Relaxed structures: Fm-3m TiN(100) on Fd-3m HfMo2(110)

9 cells of TiN(100) on 2 of HfMo2(110), with [02-1] along [1-1-2]; the film is strained by +2.8% and −3.1% in the plane and +0.2% along its normal. The learned potential PET-MAD placed the film on the substrate, for up to three pairs of terminations. DFT then relaxed up to 6 Å on each side of the interface, with the rest of the substrate held and the rest of the film rigid, and the same atoms of each slab alone.

The interface (20 Hf, 40 Mo, 54 N and 54 Ti atoms), relaxed in r2SCAN+rVV10:
168
Lattice="5.3282 7.5353 0 -5.3282 7.5353 0 0 0 38.4" pbc="T T F"
Mo 0.01 6.558 6.973
Mo -2.65 10.391 6.978
Mo 2.678 10.391 6.978
Mo 0.01 14.093 6.973
Hf 0.006 3.778 8.146
Hf -2.658 5.647 8.141
Hf 2.67 5.647 8.141
Mo -3.99 8.474 8.07
Mo -1.328 8.476 8.074
Mo 1.338 8.474 8.07
Mo 4 8.476 8.074
Hf 0.006 11.313 8.146
Mo 0.004 6.57 9.426
Mo -2.661 10.386 9.424
Mo 2.667 10.386 9.424
Mo 0.004 14.105 9.426
Hf 0 1.888 10.741
Hf -2.663 7.538 10.74
Hf 2.665 7.538 10.74
Hf 0 9.423 10.741
Mo -1.331 4.71 10.759
Mo 1.333 4.71 10.761
Mo -1.331 12.246 10.759
Mo 1.333 12.245 10.761
Mo 0 6.593 12.064
Mo -2.664 10.361 12.064
Mo 2.664 10.361 12.064
Mo 0 14.129 12.064
Hf 0 3.768 13.396
Hf -2.664 5.651 13.396
Hf 2.664 5.651 13.396
Mo -3.996 8.477 13.396
Mo -1.332 8.477 13.396
Mo 1.332 8.477 13.396
Mo 3.996 8.477 13.396
Hf 0 11.303 13.396
Mo 0.006 6.59 14.718
Mo -2.666 10.374 14.721
Mo 2.657 10.363 14.718
Mo 0 14.115 14.72
Hf -0.033 1.828 16.043
Mo -1.333 4.709 16.036
Hf -2.634 7.589 16.043
Mo 1.307 4.664 16.061
Hf 2.64 7.516 16.081
Hf 0.02 9.437 16.081
Mo -1.334 12.245 16.07
Mo 1.355 12.288 16.061
Mo 0.01 6.571 17.416
Mo -2.698 10.344 17.443
Mo 2.65 10.38 17.416
Mo 0.03 14.142 17.442
Hf -0.159 3.589 18.612
Hf 2.515 5.516 18.633
Hf -2.512 5.825 18.611
Mo 3.823 8.248 18.588
Mo -1.164 8.701 18.588
Hf 0.144 11.435 18.632
Mo -4 8.475 18.739
Mo 1.33 8.476 18.738
N -0.418 3.488 20.778
Ti -2.548 3.751 20.831
N 1.961 5.164 20.768
Ti -0.127 5.661 20.833
N -2.258 5.924 20.777
N 4.25 6.834 20.847
N 0.151 7.684 20.805
N -4.002 8.473 20.85
N 2.501 9.263 20.805
N -1.599 10.112 20.849
N 0.691 11.783 20.768
Ti -0.671 1.403 20.946
Ti 1.757 3.036 20.871
Ti -4.434 6.375 20.869
Ti -2.004 8.01 20.946
Ti 2.258 7.244 21.03
Ti 0.394 9.704 21.031
Ti -1.338 12.239 21.051
Ti -0.445 3.489 22.913
N -2.515 3.861 22.932
N -0.162 5.55 22.932
Ti -2.232 5.923 22.913
N -0.744 1.374 22.992
N 1.626 3.032 22.954
Ti 1.893 5.115 22.963
N -4.303 6.379 22.953
Ti 4.279 6.811 23.026
N 2.21 7.226 23.027
Ti 0.124 7.62 23
N -1.933 8.037 22.992
Ti -4.003 8.473 22.97
Ti 2.528 9.326 22.999
N 0.441 9.72 23.027
Ti -1.627 10.134 23.027
Ti 0.76 11.832 22.963
N -1.338 12.241 23.019
Ti -0.739 1.369 25.088
Ti 1.624 3.039 25.074
N -0.448 3.452 25.085
Ti -2.518 3.874 25.068
N 1.914 5.124 25.104
Ti -0.158 5.536 25.067
N -2.229 5.959 25.085
Ti -4.3 6.372 25.074
N 4.29 6.804 25.12
Ti 2.215 7.216 25.085
N 0.139 7.633 25.11
Ti -1.936 8.042 25.088
N -4.002 8.473 25.095
N 2.513 9.313 25.11
Ti 0.438 9.73 25.085
N -1.638 10.142 25.12
N 0.738 11.823 25.104
Ti -1.338 12.241 25.074
N -0.745 1.356 27.193
N 1.623 3.031 27.193
Ti -0.451 3.45 27.221
N -2.521 3.868 27.193
Ti 1.918 5.125 27.221
N -0.153 5.543 27.193
Ti -2.227 5.962 27.221
N -4.297 6.38 27.193
Ti 4.286 6.799 27.221
N 2.216 7.217 27.193
Ti 0.141 7.636 27.221
N -1.929 8.054 27.193
Ti -4.003 8.474 27.221
Ti 2.51 9.311 27.221
N 0.44 9.729 27.193
Ti -1.635 10.148 27.221
Ti 0.734 11.823 27.221
N -1.337 12.24 27.193
Ti -0.747 1.355 29.303
Ti 1.621 3.029 29.303
N -0.449 3.448 29.322
Ti -2.523 3.866 29.303
N 1.919 5.122 29.322
Ti -0.155 5.541 29.303
N -2.225 5.96 29.322
Ti -4.299 6.378 29.303
N 4.287 6.797 29.322
Ti 2.213 7.215 29.303
N 0.143 7.634 29.322
Ti -1.931 8.053 29.303
N -4.002 8.471 29.322
N 2.511 9.309 29.322
Ti 0.437 9.727 29.303
N -1.633 10.146 29.322
N 0.735 11.82 29.322
Ti -1.339 12.239 29.303
Ti -0.449 3.447 31.303
Ti 1.919 5.122 31.303
Ti -2.225 5.959 31.303
Ti 4.287 6.796 31.303
Ti 0.143 7.633 31.303
Ti -4.001 8.471 31.303
Ti 2.511 9.308 31.303
Ti -1.633 10.145 31.303
Ti 0.735 11.82 31.303
N -0.744 1.356 31.485
N 1.624 3.03 31.485
N -2.52 3.868 31.485
N -0.152 5.542 31.485
N -4.296 6.379 31.485
N 2.216 7.217 31.485
N -1.928 8.054 31.485
N 0.44 9.728 31.485
N -1.336 12.24 31.485

The strained slab of Fm-3m TiN(100) alone (54 N and 54 Ti atoms), relaxed in r2SCAN+rVV10:
108
Lattice="5.3282 7.5353 0 -5.3282 7.5353 0 0 0 24" pbc="T T F"
N -0.45 3.45 6.667
N 1.917 5.124 6.667
N -2.227 5.962 6.667
N 4.286 6.799 6.667
N 0.141 7.636 6.667
N -4.003 8.473 6.667
N 2.509 9.311 6.667
N -1.634 10.148 6.667
N 0.733 11.822 6.667
Ti -0.747 1.357 6.841
Ti 1.621 3.031 6.841
Ti -2.523 3.868 6.841
Ti -0.155 5.543 6.841
Ti -4.299 6.38 6.841
Ti 2.213 7.217 6.841
Ti -1.931 8.055 6.841
Ti 0.437 9.729 6.841
Ti -1.339 12.241 6.841
N -0.746 1.357 8.816
N 1.622 3.031 8.816
N -2.523 3.869 8.816
N -0.154 5.543 8.816
N -4.298 6.38 8.816
N 2.214 7.218 8.816
N -1.931 8.055 8.816
N 0.438 9.729 8.816
N -1.339 12.241 8.816
Ti -0.45 3.45 8.861
Ti 1.918 5.125 8.861
Ti -2.226 5.962 8.861
Ti 4.286 6.799 8.861
Ti 0.141 7.636 8.861
Ti -4.003 8.474 8.861
Ti 2.51 9.311 8.861
Ti -1.634 10.148 8.861
Ti 0.734 11.823 8.861
Ti -0.746 1.357 10.913
Ti 1.622 3.031 10.913
Ti -2.522 3.869 10.913
Ti -0.154 5.543 10.913
Ti -4.298 6.381 10.913
Ti 2.214 7.218 10.913
Ti -1.93 8.055 10.913
Ti 0.438 9.73 10.913
Ti -1.338 12.241 10.913
N -0.45 3.45 10.972
N 1.918 5.125 10.972
N -2.226 5.962 10.972
N 4.286 6.799 10.972
N 0.142 7.636 10.972
N -4.002 8.474 10.972
N 2.51 9.311 10.972
N -1.634 10.148 10.972
N 0.734 11.823 10.972
N -0.745 1.357 13.044
N 1.623 3.032 13.044
N -2.521 3.869 13.044
N -0.153 5.543 13.044
N -4.297 6.381 13.044
N 2.215 7.218 13.044
N -1.929 8.055 13.044
N 0.439 9.73 13.044
N -1.337 12.241 13.044
Ti -0.451 3.451 13.072
Ti 1.917 5.126 13.072
Ti -2.227 5.963 13.072
Ti 4.285 6.8 13.072
Ti 0.141 7.637 13.072
Ti -4.003 8.475 13.072
Ti 2.509 9.312 13.072
Ti -1.635 10.149 13.072
Ti 0.733 11.824 13.072
Ti -0.747 1.356 15.154
Ti 1.621 3.03 15.154
N -0.45 3.449 15.173
Ti -2.523 3.867 15.154
N 1.918 5.123 15.173
Ti -0.155 5.542 15.154
N -2.226 5.96 15.173
Ti -4.299 6.379 15.154
N 4.287 6.798 15.173
Ti 2.213 7.216 15.154
N 0.142 7.635 15.173
Ti -1.931 8.054 15.154
N -4.002 8.472 15.173
N 2.51 9.309 15.173
Ti 0.437 9.728 15.154
N -1.634 10.147 15.173
N 0.734 11.821 15.173
Ti -1.339 12.24 15.154
Ti -0.449 3.448 17.154
Ti 1.919 5.122 17.154
Ti -2.225 5.96 17.154
Ti 4.287 6.797 17.154
Ti 0.143 7.634 17.154
Ti -4.002 8.471 17.154
Ti 2.511 9.309 17.154
Ti -1.633 10.146 17.154
Ti 0.735 11.82 17.154
N -0.744 1.357 17.336
N 1.624 3.031 17.336
N -2.521 3.868 17.336
N -0.152 5.543 17.336
N -4.297 6.38 17.336
N 2.216 7.217 17.336
N -1.928 8.055 17.336
N 0.44 9.729 17.336
N -1.336 12.241 17.336

The interface (20 Hf, 40 Mo, 54 N and 54 Ti atoms), relaxed in r2SCAN+rVV10:
168
Lattice="5.3282 7.5353 0 -5.3282 7.5353 0 0 0 38.4" pbc="T T F"
Mo -2.662 10.275 6.821
Mo 2.666 10.275 6.821
Mo -4.03 8.385 7.847
Mo -1.287 8.388 7.845
Mo 1.298 8.385 7.847
Mo 4.041 8.388 7.845
Hf 0.001 3.635 7.912
Hf -2.66 5.571 7.906
Hf 2.668 5.571 7.906
Hf 0.001 11.17 7.912
Mo 0.006 6.586 9.018
Mo 0.006 14.121 9.018
Mo -2.663 10.345 9.219
Mo 2.665 10.345 9.219
Hf -0.001 1.858 10.499
Mo -1.316 4.734 10.472
Mo 1.316 4.734 10.473
Hf -2.663 7.535 10.459
Hf 2.665 7.535 10.459
Hf -0.001 9.393 10.499
Mo -1.316 12.269 10.472
Mo 1.316 12.269 10.473
Mo -0.002 6.585 11.815
Mo -2.665 10.378 11.815
Mo 2.663 10.378 11.815
Mo -0.002 14.12 11.815
Hf 0 3.768 13.126
Hf -2.664 5.651 13.126
Hf 2.664 5.651 13.126
Mo -3.996 8.477 13.126
Mo -1.332 8.477 13.126
Mo 1.332 8.477 13.126
Mo 3.996 8.477 13.126
Hf 0 11.303 13.126
Mo -2.671 10.379 14.425
Mo 2.675 10.364 14.441
Mo 0.004 6.593 14.464
Mo 0.003 14.126 14.481
Hf -0.006 1.838 15.822
Mo 1.308 4.731 15.802
Mo -1.323 4.755 15.795
Hf 2.674 7.485 15.827
Hf -2.645 7.575 15.798
Hf 0.029 9.456 15.776
Mo -1.301 12.303 15.833
Mo 1.347 12.346 15.809
Mo 2.71 10.335 16.922
Mo -2.694 10.376 16.941
Mo -0.007 6.569 17.226
Mo 0.081 14.241 17.27
Mo 1.301 8.414 18.307
Mo -1.171 8.596 18.3
Hf -0.128 3.727 18.509
Hf 2.408 5.65 18.592
Hf -2.554 6.011 18.555
Mo 4.039 8.159 18.629
Hf 0.326 11.731 18.634
Mo -3.985 8.72 18.755
Mo 2.631 10.244 19.308
Mo -2.076 10.691 19.265
Ti -0.189 6.093 20.807
N -0.503 3.943 20.914
N 1.865 5.666 20.925
N -2.323 6.405 20.881
Ti -4.441 6.845 20.95
N 4.2 7.354 20.923
Ti 2.123 7.72 21.047
N 0.067 8.128 21.001
Ti -2.022 8.414 21.019
N -4.064 8.936 20.965
N 0.578 12.294 20.954
Ti -0.736 1.82 21.109
Ti 1.488 3.6 21.129
Ti -2.638 4.455 21.144
Ti 0.316 10.137 21.091
Ti -1.398 12.818 21.13
N 2.434 9.827 21.216
N -1.756 10.629 21.192
N -0.814 1.854 23.149
Ti -0.539 3.963 23.115
Ti 1.814 5.635 23.135
N -0.243 6.036 23.062
Ti -2.309 6.437 23.112
N -4.383 6.875 23.091
N 2.128 7.719 23.13
N -2.01 8.523 23.117
Ti -4.057 8.956 23.11
Ti 0.638 12.312 23.127
N -1.437 12.747 23.148
N 1.534 3.537 23.154
N -2.613 4.366 23.168
Ti 4.199 7.317 23.155
Ti 0.052 8.106 23.168
Ti 2.426 9.814 23.189
N 0.346 10.215 23.157
Ti -1.723 10.626 23.163
Ti -0.823 1.839 25.236
Ti 1.534 3.532 25.238
Ti -2.605 4.383 25.242
N -2.311 6.454 25.247
Ti -4.386 6.872 25.241
Ti -2.016 8.52 25.248
Ti -1.427 12.751 25.237
N -0.535 3.946 25.256
N 1.828 5.618 25.259
Ti -0.237 6.042 25.252
N 4.203 7.291 25.265
Ti 2.121 7.699 25.251
N 0.054 8.124 25.271
N -4.085 8.958 25.25
N 2.425 9.806 25.29
Ti 0.344 10.214 25.256
N -1.722 10.638 25.28
N 0.647 12.315 25.264
N -0.832 1.848 27.356
N 1.537 3.523 27.356
Ti -0.538 3.942 27.384
N -2.608 4.36 27.356
Ti 1.831 5.617 27.384
N -0.24 6.034 27.356
Ti -2.314 6.454 27.384
N -4.384 6.872 27.356
Ti 4.199 7.291 27.384
N 2.129 7.709 27.356
Ti 0.054 8.128 27.384
N -2.016 8.546 27.356
Ti -4.09 8.966 27.384
Ti 2.423 9.803 27.384
N 0.353 10.221 27.356
Ti -1.722 10.64 27.384
Ti 0.646 12.315 27.384
N -1.424 12.732 27.356
Ti -0.834 1.847 29.466
Ti 1.534 3.521 29.466
N -0.536 3.94 29.485
Ti -2.61 4.358 29.466
N 1.832 5.614 29.485
Ti -0.242 6.033 29.466
N -2.312 6.452 29.485
Ti -4.386 6.87 29.466
N 4.2 7.289 29.485
Ti 2.126 7.707 29.466
N 0.056 8.126 29.485
Ti -2.018 8.545 29.466
N -4.088 8.963 29.485
N 2.424 9.801 29.485
Ti 0.35 10.219 29.466
N -1.72 10.638 29.485
N 0.648 12.312 29.485
Ti -1.426 12.731 29.466
Ti -0.536 3.939 31.466
Ti 1.832 5.614 31.466
Ti -2.312 6.451 31.466
Ti 4.2 7.288 31.466
Ti 0.056 8.125 31.466
Ti -4.088 8.963 31.466
Ti 2.424 9.8 31.466
Ti -1.72 10.637 31.466
Ti 0.648 12.312 31.466
N -0.831 1.848 31.648
N 1.537 3.522 31.648
N -2.607 4.36 31.648
N -0.239 6.034 31.648
N -4.383 6.871 31.648
N 2.129 7.709 31.648
N -2.015 8.546 31.648
N 0.353 10.22 31.648
N -1.423 12.732 31.648

The interface (20 Hf, 40 Mo, 54 N and 54 Ti atoms), relaxed in r2SCAN+rVV10:
168
Lattice="5.3282 7.5353 0 -5.3282 7.5353 0 0 0 38.4" pbc="T T F"
Hf 0.004 1.958 7.129
Mo -1.316 4.718 7.083
Mo 1.347 4.705 7.077
Hf -2.664 7.462 7.129
Hf 2.664 7.462 7.129
Hf 0.004 9.494 7.129
Mo 1.347 12.24 7.077
Mo -1.316 12.253 7.083
Mo 0.002 6.579 8.222
Mo -2.658 10.383 8.216
Mo 2.671 10.383 8.216
Mo 0.002 14.114 8.222
Hf 0.001 3.805 9.641
Hf -2.665 5.62 9.643
Hf 2.663 5.62 9.643
Mo -3.998 8.475 9.586
Mo -1.333 8.481 9.586
Mo 1.33 8.475 9.586
Mo 3.995 8.481 9.586
Hf 0.001 11.34 9.641
Mo -0.001 6.613 10.968
Mo -2.666 10.339 10.967
Mo 2.662 10.339 10.967
Mo -0.001 14.148 10.968
Hf 0 1.884 12.267
Mo -1.332 4.71 12.267
Mo 1.332 4.709 12.267
Hf -2.664 7.535 12.267
Hf 2.664 7.535 12.267
Hf 0 9.419 12.267
Mo -1.332 12.245 12.267
Mo 1.332 12.245 12.267
Mo 0 6.593 13.599
Mo -2.664 10.361 13.599
Mo 2.664 10.361 13.599
Mo 0 14.129 13.599
Hf 0.006 3.796 14.912
Hf -2.672 5.621 14.912
Mo -3.997 8.477 14.863
Mo -1.327 8.478 14.906
Mo 1.332 8.477 14.949
Mo 3.99 8.475 14.905
Hf 2.661 5.643 14.983
Hf 0.001 11.31 14.984
Mo 0.007 6.587 16.251
Mo -2.633 10.361 16.252
Mo 2.653 10.366 16.251
Mo -0.034 14.127 16.251
Hf 0.079 1.983 17.38
Hf -2.749 7.433 17.379
Mo -1.335 4.708 17.605
Hf 2.637 7.483 17.582
Hf 0.022 9.469 17.584
Mo 1.352 4.68 17.731
Mo -1.336 12.244 17.737
Mo 1.307 12.271 17.733
Mo -0.525 6.896 18.827
Mo -2.659 9.67 18.804
Mo 3.18 10.053 18.826
Mo -0.017 14.813 18.803
Ti 0.431 2.282 20.667
Ti -1.34 4.705 20.716
Ti -3.111 7.127 20.665
N -1.656 2.607 20.804
N 0.737 4.288 20.837
N -3.417 5.121 20.836
N 3.099 5.962 20.828
N -1.024 6.801 20.804
N -5.193 7.629 20.806
N 1.324 8.472 20.78
N -2.815 9.315 20.806
N -0.451 10.982 20.828
Ti -2.529 11.483 20.806
Ti -0.152 12.996 20.806
Ti 1.095 6.291 20.853
Ti 3.335 7.99 20.878
Ti -0.688 8.954 20.879
Ti 1.554 10.653 20.852
Ti -5.163 7.655 22.844
Ti -2.846 9.289 22.844
N 0.435 2.197 22.851
Ti -1.621 2.611 22.862
Ti 0.733 4.266 22.938
N -1.34 4.704 22.858
Ti -3.413 5.142 22.938
Ti 3.121 5.968 22.943
N 1.027 6.373 22.911
Ti -1.06 6.798 22.862
N -3.116 7.211 22.851
N 3.402 8.055 22.905
Ti 1.324 8.472 22.925
N -0.754 8.889 22.906
N 1.621 10.571 22.911
Ti -0.473 10.976 22.943
N -2.526 11.402 22.897
N -0.155 13.077 22.897
Ti 0.439 2.202 25.02
N -1.635 2.611 25.015
N 0.73 4.283 25.041
Ti -1.34 4.704 25.007
N -3.41 5.126 25.041
N 3.099 5.958 25.045
Ti 1.022 6.361 25.008
N -1.046 6.797 25.015
Ti -3.119 7.206 25.02
N -5.186 7.634 25.012
Ti 3.393 8.054 24.993
N 1.324 8.472 25.039
Ti -0.746 8.889 24.993
N -2.823 9.31 25.012
Ti 1.626 10.582 25.008
N -0.451 10.985 25.044
Ti -2.527 11.404 25.014
Ti -0.153 13.074 25.013
N 0.437 2.192 27.119
Ti -1.637 2.612 27.147
Ti 0.731 4.286 27.147
N -1.339 4.704 27.119
Ti -3.413 5.123 27.147
Ti 3.099 5.961 27.147
N 1.029 6.378 27.119
Ti -1.045 6.798 27.147
N -3.115 7.216 27.119
Ti -5.189 7.635 27.147
N 3.397 8.053 27.119
Ti 1.323 8.472 27.147
N -0.747 8.89 27.119
Ti -2.821 9.31 27.147
N 1.621 10.565 27.119
Ti -0.453 10.984 27.147
N -2.523 11.402 27.119
N -0.155 13.077 27.119
Ti 0.435 2.191 29.229
N -1.636 2.609 29.248
N 0.732 4.284 29.248
Ti -1.341 4.702 29.229
N -3.412 5.121 29.248
N 3.1 5.958 29.248
Ti 1.027 6.377 29.229
N -1.044 6.796 29.248
Ti -3.117 7.214 29.229
N -5.188 7.633 29.248
Ti 3.395 8.052 29.229
N 1.324 8.47 29.248
Ti -0.749 8.889 29.229
N -2.82 9.307 29.248
Ti 1.619 10.563 29.229
N -0.452 10.982 29.248
Ti -2.525 11.4 29.229
Ti -0.157 13.075 29.229
Ti -1.635 2.609 31.229
Ti 0.733 4.283 31.229
Ti -3.412 5.12 31.229
Ti 3.101 5.958 31.229
Ti -1.044 6.795 31.229
Ti -5.188 7.632 31.229
Ti 1.325 8.469 31.229
Ti -2.82 9.307 31.229
Ti -0.451 10.981 31.229
N 0.438 2.192 31.41
N -1.339 4.704 31.41
N 1.03 6.378 31.41
N -3.115 7.215 31.41
N 3.398 8.053 31.41
N -0.747 8.89 31.41
N 1.622 10.564 31.41
N -2.522 11.402 31.41
N -0.154 13.076 31.41
